Relaxed structures from a DFT study of these cases:
- bis(diethylamino)silane adsorbed on a full inhibitor layer of (dimethylamino)trimethylsilane (bound by SiMe3(NMe2) + H* → SiC3H9* + C2H7N; 2.8 per nm²) on amorphous SiO2 with 4.1 OH per nm²
- the reaction O-H* + SiH2(NEt2)2 → O-SiH2(NEt2)* + HNEt2 (SiH2(NEt2)2 = bis(diethylamino)silane) at a full inhibitor layer of (dimethylamino)trimethylsilane (bound by SiMe3(NMe2) + H* → SiC3H9* + C2H7N; 2.8 per nm²) on amorphous SiO2 with 4.1 OH per nm²
- the reaction O-[C3H9Si]* + SiH2(NEt2)2 → O-SiH2(NEt2)* + [C3H9Si]NEt2 (SiH2(NEt2)2 = bis(diethylamino)silane) at a full inhibitor layer of (dimethylamino)trimethylsilane (bound by SiMe3(NMe2) + H* → SiC3H9* + C2H7N; 2.8 per nm²) on amorphous SiO2 with 4.1 OH per nm²
- bis(diethylamino)silane adsorbed on a full inhibitor layer of (dimethylamino)trimethylsilane (bound by SiMe3(NMe2) + H* → SiC3H9* + C2H7N; 2.8 per nm²), less one molecule per cell, on amorphous SiO2 with 4.1 OH per nm²
- the reaction O-H* + SiH2(NEt2)2 → O-SiH2(NEt2)* + HNEt2 (SiH2(NEt2)2 = bis(diethylamino)silane) at a full inhibitor layer of (dimethylamino)trimethylsilane (bound by SiMe3(NMe2) + H* → SiC3H9* + C2H7N; 2.8 per nm²), less one molecule per cell, on amorphous SiO2 with 4.1 OH per nm²
- the reaction O-[C3H9Si]* + SiH2(NEt2)2 → O-SiH2(NEt2)* + [C3H9Si]NEt2 (SiH2(NEt2)2 = bis(diethylamino)silane) at a full inhibitor layer of (dimethylamino)trimethylsilane (bound by SiMe3(NMe2) + H* → SiC3H9* + C2H7N; 2.8 per nm²), less one molecule per cell, on amorphous SiO2 with 4.1 OH per nm²

They can include metastable forms and reference structures, such as a clean host or a free molecule. Learned potentials proposed many of the starting structures, and made any amorphous part.

A slab (C17H58N2O60Si33), relaxed in r2SCAN+rVV10 with the first 34 atoms held:
170
Lattice="12.0481 0 0 -0.1842 12.0409 0 0 0 30" pbc="T T F"
H 6.495 8.504 6
H 1.397 2.37 6.221
H 5.891 4.253 6.189
H 11.44 11.547 6.236
O 0.269 11.591 6.618
O 0.771 2.226 6.933
O 8.161 3.645 7.092
H 10.633 4.226 7.212
Si 6.606 3.958 7.436
Si 6.571 8.685 7.449
Si 0.771 0.764 7.654
O 7.192 10.182 7.744
H 2.94 4.14 7.884
Si 9.444 3.98 8.027
O 5.941 2.668 8.148
O 7.549 7.546 8.092
O 5.076 8.57 8.086
O 2.237 0.405 8.21
O 6.488 5.182 8.481
O 9.145 0.083 8.704
O 11.695 0.874 8.784
O 9.067 5.368 8.81
O 3.884 10.753 8.875
O 9.703 2.679 8.951
Si 7.654 6.183 8.968
Si 7.948 10.878 9.001
Si 3.326 0.06 9.346
Si 10.2 1.178 9.301
Si 4.285 9.267 9.312
O 8.806 9.659 9.647
O 2.968 8.441 9.835
O 6.863 11.426 10.101
O 5.329 9.28 10.562
O 2.308 11.819 10.685
Si 3.003 4.301 9.333
O 2.976 5.895 9.488
O 4.466 1.168 9.664
Si 5.355 2.523 9.659
O 4.378 3.756 9.984
O 1.803 3.584 10.154
O 7.273 6.477 10.501
Si 2.836 7.029 10.599
O 6.54 2.644 10.767
O 10.343 1.105 10.907
Si 9.225 9.485 11.207
O 1.41 6.795 11.349
O 10.709 10.015 11.485
O 11.751 3.278 11.573
O 4.137 7.038 11.587
Si 1.321 3.318 11.68
O 9.017 7.967 11.695
Si 7.123 11.474 11.718
O 9.047 3.183 11.758
Si 10.46 2.374 11.922
Si 7.675 7.091 11.925
Si 4.977 8.402 11.916
Si 7.604 2.461 11.971
Si 2.012 0.298 12.135
O 7.905 0.878 12.064
O 8.222 10.376 12.09
O 1.992 1.93 12.226
O 0.322 11.85 12.362
O 6.417 7.968 12.53
O 1.756 4.569 12.651
Si 1.208 6.102 12.818
Si 11.413 10.637 12.802
O 5.932 11.203 12.786
O 3.994 9.253 12.871
O 7.994 5.934 12.986
O 0.264 9.403 13.342
O 2.762 11.626 13.26
O 10.711 1.861 13.421
O 7.073 2.848 13.454
O 11.781 6.016 13.498
O 1.954 7.203 13.771
O 10.339 11.293 13.844
Si 3.375 10.287 13.951
Si 1.144 8.506 14.369
Si 5.96 11.298 14.432
Si 10.244 0.742 14.487
Si 8.362 6.091 14.562
H 4.317 3.379 14.735
O 9.694 7.016 14.685
O 6.119 0.819 14.828
O 8.695 1.116 14.824
Si 7.291 1.922 14.786
H 6.604 7.426 14.802
H 5.143 4.936 14.854
Si 11.228 6.58 14.943
O 2.296 9.511 14.887
O 4.548 10.714 14.96
O 7.161 10.5 15.132
O 8.755 4.687 15.226
O 7.102 6.785 15.32
C 4.612 4.173 15.427
O 0.065 7.881 15.394
H 8.09 4.111 15.651
O 11.073 0.842 15.839
H 3.694 4.622 15.817
H 1.763 2.504 15.913
O 7.073 2.871 16.082
O 11.342 5.512 16.14
H 1.746 11.726 16.069
H 9.48 8.745 16.17
H 10.101 10.386 16.336
H 0.367 3.455 16.403
H 3.438 7.349 16.624
C 1.034 2.651 16.716
C 9.39 9.666 16.744
Si 7.65 10.297 16.728
Si 5.672 3.496 16.798
Si 0.131 1.057 17.038
C 1.17 11.702 16.996
H 4.5 1.322 17.052
H 6.564 8.099 17.137
H 0.698 10.718 17.076
H 8.451 0.611 17.324
H 2.643 9.326 17.268
H 9.274 6.206 17.396
H 5.446 9.441 17.424
H 10.015 3.825 17.512
Si 10.4 5.25 17.485
H 6.75 5.626 17.46
C 6.479 9.106 17.543
H 6.731 0.305 17.588
H 1.583 2.997 17.596
C 4.767 2.151 17.711
H 1.607 5.992 17.66
C 3.236 7.418 17.698
C 7.543 11.909 17.659
H 9.686 9.451 17.776
H 1.881 11.801 17.822
N 2.376 8.581 17.901
C 6.297 4.782 17.983
H 3.197 5.273 17.982
H 3.839 2.565 18.116
C 2.561 6.14 18.169
H 4.218 7.515 18.188
H 5.346 1.761 18.55
C 11.242 0.999 18.647
H 7.048 4.346 18.648
H 5.487 5.172 18.604
H 11.649 7.584 18.595
H 6.689 9.058 18.616
H 10.442 1.74 18.694
H 7.736 11.708 18.717
H 10.785 0.012 18.761
N 11.186 5.563 18.961
H 3.782 10.672 19.137
H 11.75 3.588 19.209
H 2.37 6.172 19.244
C 2.308 9.087 19.265
H 1.446 9.76 19.329
C 11.344 6.942 19.431
H 9.252 7.505 19.408
H 11.905 1.157 19.502
C 11.784 4.519 19.777
H 4.426 9.157 19.771
C 3.554 9.811 19.77
H 0.8 4.74 19.939
H 2.08 8.246 19.926
H 0.136 6.965 20.134
C 10.099 7.519 20.098
H 10.273 8.555 20.401
H 3.406 10.173 20.791
H 10.045 4.061 20.978
H 9.818 6.944 20.981
C 11.099 4.306 21.121
H 11.575 3.488 21.667
H 11.158 5.2 21.744

A slab (C13H47NO60Si33), relaxed in r2SCAN+rVV10 with the first 34 atoms held:
154
Lattice="12.0481 0 0 -0.1842 12.0409 0 0 0 30" pbc="T T F"
H 6.495 8.504 6
H 1.397 2.37 6.221
H 5.891 4.253 6.189
H 11.44 11.547 6.235
O 0.269 11.591 6.618
O 0.771 2.226 6.933
O 8.161 3.645 7.092
H 10.633 4.226 7.212
Si 6.606 3.958 7.436
Si 6.571 8.685 7.449
Si 0.771 0.764 7.654
O 7.192 10.182 7.744
H 2.94 4.14 7.884
Si 9.444 3.98 8.027
O 5.941 2.668 8.148
O 7.549 7.546 8.092
O 5.076 8.57 8.086
O 2.237 0.405 8.21
O 6.488 5.182 8.481
O 9.145 0.083 8.704
O 11.695 0.874 8.784
O 9.067 5.368 8.81
O 3.884 10.753 8.875
O 9.703 2.679 8.951
Si 7.654 6.183 8.968
Si 7.948 10.878 9.001
Si 3.326 0.06 9.346
Si 10.2 1.178 9.301
Si 4.285 9.267 9.312
O 8.806 9.659 9.647
O 2.968 8.441 9.835
O 6.863 11.426 10.101
O 5.329 9.28 10.562
O 2.308 11.819 10.685
Si 3.011 4.301 9.331
O 3.029 5.897 9.459
O 4.472 1.162 9.662
Si 5.359 2.516 9.658
O 4.375 3.741 9.99
O 1.797 3.617 10.161
O 7.292 6.453 10.516
Si 2.86 7.021 10.575
O 6.545 2.64 10.762
O 10.332 1.091 10.908
Si 9.216 9.475 11.207
O 1.418 6.783 11.279
O 10.7 10.013 11.47
O 11.742 3.252 11.571
O 4.143 7.035 11.583
Si 1.308 3.321 11.681
O 9.013 7.958 11.703
Si 7.117 11.469 11.718
O 9.05 3.173 11.763
Si 10.455 2.351 11.934
Si 7.674 7.077 11.945
Si 4.975 8.404 11.916
Si 7.603 2.459 11.972
Si 1.999 0.302 12.129
O 7.894 0.874 12.074
O 8.212 10.366 12.089
O 1.993 1.936 12.218
O 0.301 11.867 12.345
O 6.416 7.973 12.524
O 1.699 4.581 12.659
Si 1.171 6.127 12.748
Si 11.398 10.647 12.784
O 5.921 11.196 12.78
O 3.988 9.253 12.868
O 7.971 5.953 13.053
O 11.701 6.146 13.323
O 0.263 9.422 13.321
O 2.732 11.618 13.257
O 10.699 1.843 13.439
O 7.074 2.868 13.448
O 1.927 7.199 13.724
O 10.309 11.282 13.821
Si 3.357 10.284 13.947
Si 1.136 8.507 14.333
Si 5.935 11.308 14.425
Si 10.207 0.717 14.494
H 4.275 3.273 14.579
Si 8.302 6.19 14.638
H 5.064 4.85 14.696
O 9.675 7.061 14.714
O 6.093 0.834 14.798
O 8.665 1.125 14.823
Si 7.266 1.938 14.781
Si 11.209 6.604 14.823
H 6.648 7.667 14.754
O 2.288 9.492 14.878
O 4.521 10.733 14.951
O 7.119 10.504 15.148
C 4.53 4.085 15.266
O 7.069 7.004 15.313
O 0.056 7.875 15.358
O 8.637 4.857 15.452
H 3.591 4.522 15.615
H 1.907 2.085 15.706
H 7.976 4.204 15.749
O 10.998 0.752 15.871
H 0.53 3.17 15.9
O 11.459 5.398 15.852
O 7.008 2.888 16.069
H 9.893 9.991 16.201
H 1.59 11.344 16.255
C 1.147 2.43 16.414
H 1.685 5.611 16.553
H 9.162 8.443 16.617
Si 5.548 3.479 16.698
Si 7.508 10.286 16.773
C 9.183 9.501 16.872
Si 0.122 0.993 17.007
H 4.432 1.274 16.981
H 6.077 8.279 17.095
C 0.982 11.505 17.145
H 1.661 2.938 17.231
H 8.587 0.509 17.337
H 6.494 5.681 17.331
H 0.371 10.612 17.298
Si 11.113 5.199 17.447
H 6.83 0.46 17.518
H 3.246 7.3 17.476
H 5.205 9.764 17.509
C 4.679 2.12 17.626
H 10.469 3.879 17.621
C 1.807 5.693 17.635
C 6.172 9.258 17.564
H 1.571 7.841 17.664
C 7.564 11.929 17.653
H 10.132 6.246 17.843
C 6.028 4.846 17.857
H 2.577 4.955 17.91
H 9.566 9.596 17.893
H 3.744 2.509 18.037
C 2.299 7.093 17.982
H 1.667 11.588 17.994
N 0.557 5.319 18.285
H 5.145 5.233 18.373
H 5.277 1.756 18.464
C 11.311 1.256 18.64
H 10.508 1.989 18.576
H 6.725 4.485 18.617
H 6.405 9.097 18.621
H 7.674 11.741 18.726
H 10.878 0.312 18.979
H 2.463 7.211 19.055
H 12.016 1.591 19.405
H 1.196 3.857 19.662
C 0.732 4.86 19.655
H 10.758 4.141 20.015
H 1.439 5.525 20.165
C 11.487 4.826 20.452
H 11.039 5.819 20.51
H 11.683 4.48 21.468

A slab (C9H36O60Si32), relaxed in r2SCAN+rVV10 with the first 34 atoms held:
137
Lattice="12.0481 0 0 -0.1842 12.0409 0 0 0 27.5" pbc="T T F"
H 6.495 8.504 6
H 1.397 2.37 6.221
H 5.891 4.253 6.189
H 11.44 11.547 6.235
O 0.269 11.591 6.618
O 0.771 2.226 6.933
O 8.161 3.645 7.092
H 10.633 4.226 7.212
Si 6.606 3.958 7.436
Si 6.571 8.685 7.449
Si 0.771 0.764 7.654
O 7.192 10.182 7.743
H 2.94 4.14 7.884
Si 9.444 3.98 8.027
O 5.941 2.668 8.148
O 7.549 7.546 8.092
O 5.076 8.57 8.086
O 2.237 0.405 8.21
O 6.488 5.182 8.481
O 9.145 0.083 8.704
O 11.695 0.874 8.784
O 9.067 5.368 8.81
O 3.884 10.753 8.875
O 9.703 2.679 8.951
Si 7.654 6.183 8.968
Si 7.948 10.878 9
Si 3.326 0.06 9.347
Si 10.2 1.178 9.301
Si 4.285 9.267 9.312
O 8.806 9.659 9.647
O 2.968 8.441 9.835
O 6.863 11.426 10.101
O 5.329 9.28 10.562
O 2.308 11.819 10.685
Si 3.013 4.302 9.327
O 3.04 5.898 9.452
O 4.472 1.16 9.661
Si 5.356 2.516 9.656
O 4.373 3.74 9.99
O 1.795 3.616 10.149
O 7.289 6.453 10.515
Si 2.86 7.019 10.569
O 6.542 2.639 10.759
O 10.337 1.099 10.907
Si 9.212 9.479 11.211
O 1.414 6.775 11.26
O 10.693 10.013 11.501
O 11.738 3.275 11.556
O 4.139 7.038 11.584
O 9.041 3.186 11.745
Si 1.306 3.326 11.669
O 9.007 7.962 11.704
Si 7.114 11.476 11.719
Si 10.451 2.373 11.916
Si 7.671 7.079 11.943
Si 4.971 8.406 11.919
Si 7.6 2.463 11.965
Si 1.994 0.294 12.13
O 7.898 0.88 12.071
O 8.204 10.369 12.091
O 1.97 1.929 12.201
O 0.31 11.832 12.372
O 6.41 7.963 12.531
O 1.716 4.582 12.642
Si 1.185 6.129 12.737
Si 11.38 10.639 12.826
O 5.916 11.215 12.782
O 3.99 9.258 12.877
O 7.985 5.951 13.046
O 11.727 6.135 13.333
O 2.741 11.623 13.256
O 10.69 1.876 13.424
O 7.071 2.876 13.441
O 0.185 9.395 13.416
O 1.946 7.222 13.686
O 10.3 11.315 13.847
Si 3.353 10.287 13.956
Si 1.134 8.481 14.363
Si 5.928 11.324 14.427
Si 10.21 0.76 14.493
Si 8.352 6.158 14.621
H 4.244 3.513 14.678
O 9.713 7.036 14.717
O 6.085 0.852 14.805
O 8.665 1.149 14.827
Si 7.26 1.951 14.777
H 5.202 4.995 14.782
H 6.63 7.546 14.821
H 1.883 1.801 14.937
Si 11.243 6.54 14.859
O 2.269 9.505 14.883
O 4.52 10.74 14.957
O 7.122 10.533 15.147
H 0.813 3.193 15.189
C 4.611 4.283 15.362
O 8.726 4.789 15.385
O 7.115 6.909 15.356
O 0.133 7.761 15.414
C 1.374 2.403 15.693
H 8.048 4.16 15.712
H 3.74 4.815 15.751
O 11.024 0.86 15.856
H 10.57 4.778 15.925
O 11.39 5.294 15.875
O 7.03 2.915 16.06
H 2.144 2.888 16.296
H 9.27 8.599 16.354
H 9.966 10.218 16.361
H 1.329 11.282 16.558
Si 5.615 3.552 16.746
Si 0.262 1.37 16.766
C 9.226 9.572 16.839
Si 7.533 10.316 16.766
H 4.413 1.384 16.943
H 6.175 8.256 17.112
H 8.561 0.553 17.349
C 0.956 11.893 17.384
H 6.805 0.464 17.533
H 6.737 5.639 17.471
H 5.246 9.715 17.486
C 4.684 2.198 17.619
C 6.231 9.248 17.56
C 7.552 11.952 17.662
H 11.132 3.273 17.831
H 9.522 9.447 17.885
H 1.998 0.121 18.006
H 3.76 2.61 18.034
C 6.203 4.824 17.961
H 0.291 11.267 17.985
C 11.616 2.359 18.181
H 5.256 1.785 18.451
H 5.353 5.261 18.491
H 6.458 9.119 18.622
H 10.881 1.776 18.74
H 6.863 4.373 18.706
H 7.668 11.757 18.732
H 0.357 2.656 18.877

A slab (C17H58N2O60Si33), relaxed in r2SCAN+rVV10 with the first 34 atoms held:
170
Lattice="12.0481 0 0 -0.1842 12.0409 0 0 0 30" pbc="T T F"
H 6.495 8.504 6
H 1.397 2.37 6.221
H 5.891 4.253 6.189
H 11.44 11.547 6.236
O 0.269 11.591 6.618
O 0.771 2.226 6.933
O 8.161 3.645 7.092
H 10.633 4.226 7.212
Si 6.606 3.958 7.436
Si 6.571 8.685 7.449
Si 0.771 0.764 7.654
O 7.192 10.182 7.744
H 2.94 4.14 7.884
Si 9.444 3.98 8.027
O 5.941 2.668 8.148
O 7.549 7.546 8.092
O 5.076 8.57 8.086
O 2.237 0.405 8.21
O 6.488 5.182 8.481
O 9.145 0.083 8.704
O 11.695 0.874 8.784
O 9.067 5.368 8.81
O 3.884 10.753 8.875
O 9.703 2.679 8.951
Si 7.654 6.183 8.968
Si 7.948 10.878 9.001
Si 3.326 0.06 9.346
Si 10.2 1.178 9.301
Si 4.285 9.267 9.312
O 8.806 9.659 9.647
O 2.968 8.441 9.835
O 6.863 11.426 10.101
O 5.329 9.28 10.562
O 2.308 11.819 10.685
Si 3.014 4.299 9.329
O 3.051 5.895 9.462
O 4.476 1.157 9.662
Si 5.36 2.513 9.657
O 4.372 3.732 9.994
O 1.791 3.617 10.149
O 7.283 6.471 10.506
Si 2.868 7.021 10.573
O 6.554 2.642 10.752
O 10.348 1.104 10.906
Si 9.195 9.474 11.214
O 1.425 6.778 11.268
O 10.676 10.012 11.486
O 11.74 3.278 11.582
O 4.136 7.049 11.597
Si 1.309 3.325 11.671
O 9.011 7.957 11.716
Si 7.109 11.481 11.721
O 9.055 3.175 11.787
Si 10.465 2.357 11.939
Si 7.677 7.067 11.942
Si 4.986 8.406 11.929
O 7.933 0.875 12.031
Si 7.608 2.452 11.961
Si 1.977 0.299 12.118
O 8.177 10.352 12.099
O 1.969 1.93 12.206
O 0.286 11.842 12.323
O 6.418 7.939 12.537
O 1.736 4.576 12.644
Si 1.199 6.118 12.737
Si 11.406 10.619 12.79
O 5.913 11.289 12.804
O 4.03 9.272 12.906
O 8.016 5.882 12.97
O 2.697 11.609 13.242
O 11.733 6.125 13.309
O 0.253 9.382 13.322
O 10.738 1.818 13.433
O 7.035 2.823 13.432
O 1.95 7.196 13.712
O 10.355 11.252 13.87
Si 3.329 10.298 13.952
Si 1.137 8.479 14.339
Si 10.222 0.701 14.476
Si 8.527 5.766 14.501
Si 5.886 11.355 14.452
O 8.661 1.05 14.744
O 9.714 6.848 14.74
Si 7.302 1.93 14.774
O 6.107 0.861 14.907
O 9.172 4.324 14.881
Si 11.289 6.508 14.853
O 2.265 9.495 14.882
O 4.447 10.835 14.962
H 5.378 7.93 15.247
O 6.995 10.449 15.178
H 4.244 3.111 15.388
H 4.936 4.735 15.362
H 6.651 6.687 15.351
O 0.074 7.818 15.369
H 8.585 3.853 15.508
O 7.287 5.986 15.512
H 11.104 4.531 15.758
O 10.991 0.844 15.891
H 1.487 2.823 15.938
O 11.647 5.319 15.886
C 4.611 3.926 16.019
H 9.199 8.854 16.024
O 7.274 2.914 16.056
C 5.481 8.265 16.286
H 4.53 8.744 16.527
H 3.766 4.288 16.608
Si 6.868 9.505 16.557
H 1.847 0.648 16.901
H 5.577 7.393 16.939
C 8.541 8.763 16.887
C 1.351 2.718 17.016
H 9.898 2.935 16.991
Si 6.016 3.358 17.094
H 8.48 7.705 17.145
H 0.289 2.599 17.215
H 9.099 11.608 17.167
H 3.203 1.691 17.262
Si 10.56 0.301 17.388
H 5.337 1.006 17.419
H 3.215 10.875 17.382
C 2.146 1.514 17.5
H 1.678 3.653 17.474
H 1.587 10.258 17.621
H 9.013 9.287 17.722
H 7.142 5.472 17.796
H 11.387 11.402 17.917
C 6.367 10.507 18.04
H 5.362 10.918 17.957
C 5.639 1.827 18.069
C 9.749 2.834 18.07
C 2.523 10.49 18.133
H 8.665 2.754 18.217
H 7.063 11.325 18.232
C 6.585 4.673 18.283
H 9.749 4.965 18.341
N 10.426 1.609 18.48
H 2.932 9.549 18.51
H 6.53 1.512 18.62
H 11.326 4.227 18.612
H 4.844 1.994 18.794
C 10.254 4.093 18.761
H 5.699 5.115 18.75
N 1.957 1.167 18.916
H 6.378 9.851 18.917
H 3.222 3.664 19.123
H 7.196 4.256 19.086
H 0.847 2.839 19.505
Si 2.248 11.668 19.555
C 1.717 2.264 19.84
H 10.048 4.078 19.833
C 10.401 1.311 19.908
H 8.458 0.337 19.986
H 4.852 0.077 20.076
H 10.984 0.401 20.064
C 2.885 3.224 20.064
H 0.051 10.626 20.123
H 8.414 2.049 20.421
C 9.005 1.133 20.498
H 10.928 2.1 20.454
H 3.735 2.718 20.525
C 3.792 11.766 20.623
H 2.581 4.044 20.721
C 0.934 10.942 20.682
H 1.43 1.833 20.806
H 4.03 10.779 21.031
H 1.339 10.06 21.186
H 3.822 0.395 21.474
H 0.612 11.637 21.462
H 9.071 0.873 21.556

A slab (C10H39NO60Si32), relaxed in r2SCAN+rVV10 with the first 34 atoms held:
142
Lattice="12.0481 0 0 -0.1842 12.0409 0 0 0 30" pbc="T T F"
H 6.495 8.504 6
H 1.397 2.37 6.221
H 5.891 4.253 6.189
H 11.44 11.547 6.235
O 0.269 11.591 6.618
O 0.771 2.226 6.933
O 8.161 3.645 7.092
H 10.633 4.226 7.212
Si 6.606 3.958 7.436
Si 6.571 8.685 7.449
Si 0.771 0.764 7.654
O 7.192 10.182 7.744
H 2.94 4.14 7.884
Si 9.444 3.98 8.027
O 5.941 2.668 8.148
O 7.549 7.546 8.092
O 5.076 8.57 8.086
O 2.237 0.405 8.21
O 6.488 5.182 8.481
O 9.145 0.083 8.704
O 11.695 0.874 8.784
O 9.067 5.368 8.81
O 3.884 10.753 8.875
O 9.703 2.679 8.951
Si 7.654 6.183 8.968
Si 7.948 10.878 9.001
Si 3.326 0.06 9.346
Si 10.2 1.178 9.301
Si 4.285 9.267 9.312
O 8.806 9.659 9.647
O 2.968 8.441 9.835
O 6.863 11.426 10.101
O 5.329 9.28 10.562
O 2.308 11.819 10.685
Si 3.015 4.304 9.327
O 3.039 5.899 9.453
O 4.471 1.161 9.66
Si 5.356 2.515 9.657
O 4.376 3.743 9.989
O 1.8 3.617 10.151
O 7.291 6.452 10.516
Si 2.859 7.02 10.57
O 6.538 2.632 10.765
O 10.334 1.096 10.907
Si 9.213 9.477 11.211
O 1.413 6.777 11.262
O 11.737 3.275 11.542
O 10.692 10.017 11.502
O 4.139 7.036 11.583
O 9.039 3.186 11.732
Si 1.304 3.328 11.669
O 9.009 7.96 11.704
Si 7.115 11.472 11.718
Si 10.45 2.377 11.905
Si 7.672 7.076 11.944
Si 4.973 8.404 11.919
Si 7.602 2.46 11.967
Si 1.995 0.298 12.131
O 7.897 0.875 12.081
O 8.206 10.367 12.092
O 1.97 1.933 12.206
O 0.307 11.841 12.367
O 6.412 7.963 12.529
O 1.701 4.585 12.647
Si 1.173 6.133 12.739
Si 11.382 10.646 12.823
O 5.914 11.198 12.774
O 3.992 9.25 12.881
O 7.98 5.948 13.048
O 2.743 11.617 13.246
O 11.712 6.149 13.328
O 10.686 1.887 13.415
O 7.094 2.875 13.448
O 0.19 9.406 13.41
O 1.937 7.222 13.691
O 10.306 11.322 13.854
Si 3.35 10.285 13.952
Si 1.129 8.486 14.362
Si 5.931 11.31 14.418
Si 10.225 0.772 14.491
H 4.237 3.295 14.55
Si 8.334 6.153 14.628
H 5.041 4.864 14.682
O 9.695 7.033 14.723
O 6.111 0.837 14.785
Si 7.274 1.948 14.783
H 6.619 7.548 14.814
O 8.689 1.159 14.864
Si 11.229 6.549 14.857
O 2.269 9.505 14.883
O 4.516 10.744 14.953
O 7.116 10.51 15.143
C 4.504 4.097 15.244
H 1.5 1.266 15.315
O 8.698 4.786 15.4
O 7.091 6.904 15.353
O 0.115 7.777 15.408
H 3.57 4.539 15.604
H 8.011 4.174 15.736
O 11.094 0.895 15.833
H 10.62 4.757 15.945
O 11.407 5.315 15.879
O 6.992 2.904 16.062
H 9.882 10.005 16.218
Si 0.496 1.466 16.391
H 9.143 8.443 16.555
H 0.273 2.888 16.727
Si 5.505 3.456 16.674
H 4.51 1.194 16.845
Si 7.498 10.286 16.767
H 2.27 11.544 16.775
C 9.165 9.487 16.86
H 0.22 10.125 17.026
H 6.028 8.297 17.074
H 8.614 0.485 17.365
H 6.458 5.624 17.395
H 6.853 0.478 17.527
C 4.614 2.054 17.509
H 5.191 9.796 17.507
C 6.148 9.27 17.551
C 1.721 11.524 17.72
C 7.572 11.922 17.662
N 1.059 0.672 17.779
H 3.604 2.375 17.78
H 1.636 9.363 17.761
C 0.954 10.213 17.829
C 5.954 4.788 17.884
H 9.54 9.537 17.885
H 5.112 1.729 18.425
H 5.055 5.181 18.365
H 2.48 11.582 18.509
H 6.384 9.093 18.605
H 6.608 4.399 18.669
H 7.665 11.715 18.733
H 0.418 10.134 18.777
H 11.71 1.68 18.954
C 0.517 1.011 19.092
H 0.116 0.111 19.574
H 1.851 2.637 19.583
C 1.533 1.684 20.007
H 2.418 1.062 20.146
H 1.099 1.873 20.991
